Relaxed structures from a DFT study of the aqueous equilibrium [Ce(SO4)2(H2O)5] ⇌ [Ce(SO4)2(OH)(H2O)3]⁻ + H2O + H⁺; ligand, in any protonation state: sulfate

They can include metastable forms and fragments. Learned potentials proposed many of the starting structures.

A dissolved species (1 Ce, 5 H, 11 O and 2 S atoms, charge -1, singlet), relaxed in B3LYP-D4 in a continuum of water:
19
pbc="F F F"
Ce 0.612 -0.501 0.008
O -1.141 -1.423 1.351
S -2.076 -1.91 0.253
O -1.166 -1.747 -0.962
O -2.453 -3.297 0.447
O -3.212 -0.997 0.134
O 0.696 0.87 1.972
S 1.172 2.175 1.35
O 1.556 1.679 -0.043
O 2.319 2.717 2.052
O 0.049 3.106 1.24
O 1.248 -0.264 -2.392
O 2.109 -1.901 0.324
O -1.305 1.131 -0.386
H 0.741 0.396 -2.894
H 1.219 -1.077 -2.924
H 3.032 -1.652 0.512
H -2.182 0.747 -0.186
H -1.22 1.949 0.144

A dissolved species (1 Ce, 9 H, 13 O and 2 S atoms, charge -1, singlet), relaxed in B3LYP-D4 in a continuum of water:
25
pbc="F F F"
Ce -0.279 0.17 0.252
O 1.602 -1.368 0.406
S 2.692 -0.584 -0.307
O 2.031 0.767 -0.464
O 3.896 -0.505 0.505
O 2.927 -1.173 -1.632
O -2.346 -0.106 -1.076
S -2.454 -1.613 -1.035
O -3.76 -2.048 -0.564
O -1.364 -1.956 -0.03
O -2.101 -2.173 -2.346
O -1.744 1.219 1.35
O 0.221 -0.54 -2.214
O 1.007 1.601 1.935
O -0.383 2.301 -1.109
O -0.273 -1.044 2.5
H -2.669 1.181 1.057
H 1.12 -0.913 -2.321
H -0.406 -1.214 -2.548
H 1.721 2.093 1.498
H 0.479 2.259 2.415
H 0.466 2.536 -1.518
H -0.651 3.081 -0.597
H 0.559 -1.537 2.59
H -0.292 -0.434 3.254

A dissolved species (1 Ce, 11 H, 14 O and 2 S atoms, charge -1, singlet), relaxed in B3LYP-D4 in a continuum of water:
28
pbc="F F F"
Ce 0.259 -0.288 0.226
O -0.982 -0.18 -1.723
S -0.964 -0.633 -3.186
O -2.161 -0.12 -3.846
O -0.928 -2.115 -3.175
O 0.278 -0.085 -3.782
O -0.116 3.462 1.663
S -1.352 2.645 1.656
O -1.119 1.51 0.654
O -1.564 2.007 2.978
O -2.516 3.414 1.228
O 0.391 -2.553 -0.883
O -1.852 -1.566 0.816
O 1.803 0.312 -1.626
O 1.721 1.621 1.011
O 1.939 -1.281 1.024
O -0.153 -0.248 2.705
H -0.066 -2.562 -1.765
H 1.302 -2.845 -1.042
H -1.782 -2.096 1.627
H -2.147 -2.182 0.125
H 1.381 0.184 -2.519
H 2.648 -0.164 -1.642
H 1.175 2.422 1.229
H 2.347 1.893 0.322
H 2.486 -0.869 1.713
H -0.683 0.55 2.975
H 0.656 -0.236 3.239

A dissolved species with 12 outer waters (1 Ce, 31 H, 24 O and 2 S atoms, charge -1, singlet), relaxed in B3LYP-D4 in a continuum of water:
58
pbc="F F F"
Ce 0.301 0.03 -0.13
O -0.949 -0.901 -2.083
S -2.053 -1.599 -1.348
O -3.362 -1.049 -1.696
O -2 -3.05 -1.565
O -1.716 -1.277 0.099
O 1.001 -1.536 1.606
S 1.726 -2.563 0.765
O 1.256 -3.91 1.024
O 1.381 -2.101 -0.632
O 3.182 -2.416 0.976
O -0.581 0.74 2.086
O -0.713 1.778 -0.704
O 2.154 1.242 0.778
O 1.829 0.359 -2.052
H -0.84 1.675 2.075
H 0.075 0.643 2.833
H -1.619 1.82 -1.119
H 2.249 2.232 0.739
H 2.735 0.869 1.486
H 2.729 0.041 -1.774
H 1.894 1.324 -2.22
O 4.174 -0.708 -1.136
H 4.743 -0.047 -0.715
H 3.895 -1.298 -0.403
O 1.284 3.156 -2.138
H 0.513 2.722 -1.706
H 1.815 3.469 -1.378
O -4.791 -3.935 1.481
H -5.401 -3.182 1.484
H -4.664 -4.156 0.525
O 3.548 -0.165 2.619
H 4.467 0.003 2.877
H 3.55 -1.015 2.123
O -3.177 1.744 -1.829
H -3.366 0.779 -1.801
H -3.838 2.147 -1.246
O -0.49 4.246 0.618
H -0.633 3.339 0.264
H -0.55 4.809 -0.185
O -0.368 5.49 -1.922
H 0.261 4.778 -2.173
H 0.152 6.307 -1.964
O -4.254 -4.598 -1.129
H -4.933 -4.314 -1.759
H -3.468 -4.043 -1.336
O -2.231 -3.066 2.236
H -3.136 -3.374 2.004
H -1.998 -2.455 1.51
O 1.215 0.405 4.057
H 1.374 1.208 4.576
H 2.077 0.198 3.632
O 2.195 3.879 0.469
H 1.253 4.131 0.658
H 2.757 4.49 0.968
O 0.173 -4.387 -2.744
H -0.255 -5.003 -3.356
H -0.57 -3.904 -2.325

A dissolved species with 12 outer waters (1 Ce, 31 H, 24 O and 2 S atoms, charge -1, singlet), relaxed in B3LYP-D4 in a continuum of water:
58
pbc="F F F"
Ce 0.087 -0.369 0.136
O -1.628 -2.021 -0.589
S -2.671 -1.753 0.468
O -3.885 -1.197 -0.152
O -2.953 -2.938 1.257
O -1.986 -0.685 1.3
O 1.167 -0.526 2.402
S 1.341 -2.028 2.49
O 0.598 -2.569 3.625
O 0.741 -2.476 1.178
O 2.764 -2.376 2.541
O -0.45 1.759 1.385
O -0.756 0.805 -1.376
O 2.253 0.768 -0.182
O 1.055 -1.633 -1.664
H 0.254 2.438 1.199
H -0.488 1.636 2.367
H -1.357 1.555 -1.126
H 2.524 0.974 -1.117
H 2.994 0.212 0.176
H 2.012 -1.598 -1.941
H 0.471 -1.836 -2.434
O -4.626 1.473 -0.276
H -5.174 1.542 -1.073
H -4.336 0.533 -0.25
O -2.275 2.867 -0.38
H -3.164 2.433 -0.36
H -1.826 2.584 0.445
O 3.666 -1.42 -2.196
H 3.951 -1.36 -1.259
H 3.605 -0.486 -2.49
O 3.05 1.263 -2.716
H 2.185 1.558 -3.103
H 3.655 2.015 -2.802
O 1.267 -5.066 4.732
H 1.06 -4.196 4.33
H 2.22 -5.175 4.595
O -0.418 1.034 4.007
H 0.228 0.38 3.663
H 0.085 1.595 4.617
O 4.16 -1.01 0.574
H 5.013 -0.709 0.921
H 3.752 -1.55 1.292
O -6.467 -1.628 0.85
H -6.806 -0.731 0.989
H -5.551 -1.492 0.525
O 1.493 3.424 0.538
H 1.969 2.612 0.271
H 1.012 3.718 -0.273
O 0.558 2.008 -3.392
H 0.052 1.458 -2.737
H 0.145 1.849 -4.254
O -0.065 4.171 -1.65
H -0.914 3.829 -1.301
H 0.169 3.536 -2.36
O -1.069 -2.094 -3.305
H -1.516 -2.132 -2.433
H -1.173 -2.981 -3.681

A dissolved species with 12 outer waters (1 Ce, 33 H, 25 O and 2 S atoms, charge -1, singlet), relaxed in B3LYP-D4 in a continuum of water:
61
pbc="F F F"
Ce 0.254 -0.14 -0.029
O 2.288 -0.958 1.12
S 3.244 -1.183 -0.018
O 2.419 -0.786 -1.211
O 4.404 -0.278 0.109
O 3.66 -2.583 -0.085
O -1.857 -1.438 -0.318
S -1.26 -2.786 -0.618
O -1.791 -3.819 0.273
O 0.209 -2.543 -0.345
O -1.455 -3.115 -2.035
O -1.342 1.215 0.313
O -0.386 -0.413 -2.505
O 1.211 1.638 1.5
O 1.138 1.712 -1.436
O -0.367 -0.902 2.212
H -2.315 1.013 0.185
H 0.422 -0.423 -3.085
H -0.85 -1.253 -2.687
H 2.18 1.65 1.721
H 0.991 2.532 1.198
H 2.105 1.92 -1.349
H 0.633 2.543 -1.294
H 0.177 -1.528 2.766
H -0.763 -0.216 2.785
O 1.026 -2.713 3.59
H 1.523 -3.257 2.928
H 1.708 -2.315 4.151
O -1.733 1.48 3.011
H -1.156 2.132 3.436
H -1.504 1.518 2.048
O -4.445 1.827 -2.422
H -3.503 1.873 -2.729
H -4.784 2.73 -2.519
O -0.851 3.517 -0.985
H -1.124 2.798 -0.361
H -0.957 4.358 -0.516
O 3.816 2.116 -1.273
H 4.117 1.305 -0.809
H 4.058 2.843 -0.68
O -1.816 1.957 -3.17
H -1.48 2.608 -2.521
H -1.349 1.123 -2.945
O -3.99 0.86 0.117
H -4.248 1.299 -0.728
H -4.26 1.453 0.852
O 1.951 -0.557 -3.874
H 2.389 -0.643 -2.999
H 2.241 0.302 -4.218
O 2.299 -4.248 1.713
H 2.965 -4.84 2.093
H 2.792 -3.687 1.073
O -4.364 2.267 2.508
H -3.442 2.06 2.789
H -4.398 3.233 2.451
O -2.29 -6.392 -0.703
H -2.338 -6.314 -1.667
H -2.107 -5.478 -0.394
O 3.835 1.578 2.147
H 4.301 2.407 1.96
H 4.17 0.942 1.479

A dissolved species with 12 outer waters (1 Ce, 33 H, 25 O and 2 S atoms, charge -1, singlet), relaxed in B3LYP-D4 in a continuum of water:
61
pbc="F F F"
Ce -1.431 -0.102 -0.573
O 0.104 -2.223 -0.44
S 1.417 -1.55 -0.684
O 1.054 -0.088 -0.562
O 2.421 -1.926 0.314
O 1.895 -1.812 -2.051
O -2.902 0.566 -2.463
S -3.541 -0.762 -2.767
O -4.999 -0.672 -2.697
O -3.004 -1.615 -1.624
O -3.059 -1.289 -4.042
O -2.994 1.037 0.324
O -0.423 -0.537 -2.955
O -0.534 0.815 1.659
O -0.659 2.075 -1.258
O -2.166 -1.737 1.135
H -3.876 1.166 -0.114
H 0.39 -1.083 -2.981
H -1.043 -0.927 -3.598
H 0.303 1.334 1.57
H -1.181 1.41 2.068
H 0.263 2.275 -1.585
H -0.965 2.801 -0.665
H -1.469 -1.841 1.838
H -2.941 -1.372 1.627
O -4.105 -0.279 2.455
H -3.73 -0.033 3.315
H -3.727 0.369 1.814
O -0.404 -1.561 3.161
H 0.485 -1.995 3.125
H -0.269 -0.662 2.798
O -5.522 1.253 -0.719
H -5.481 0.606 -1.457
H -5.689 2.107 -1.147
O 4.049 0.076 1.437
H 3.521 -0.657 1.053
H 3.414 0.827 1.448
O 1.744 2.645 -2.261
H 2.267 3.193 -1.657
H 2.322 1.861 -2.462
O 3.362 0.533 -2.859
H 2.886 -0.299 -2.666
H 4.085 0.571 -2.187
O 5.333 0.76 -0.935
H 6.087 0.165 -1.066
H 4.949 0.5 -0.064
O -1.473 -3.985 -1.969
H -2.156 -3.286 -1.974
H -0.755 -3.551 -1.47
O 2.059 -2.736 2.974
H 2.706 -2.145 3.424
H 2.178 -2.534 2.023
O 1.927 1.86 1.091
H 2.027 2.763 0.754
H 1.763 1.297 0.301
O -2.027 3.626 0.524
H -2.464 2.744 0.6
H -1.579 3.756 1.374
O 3.95 -0.951 4.013
H 4.048 -0.498 3.141
H 3.556 -0.286 4.597
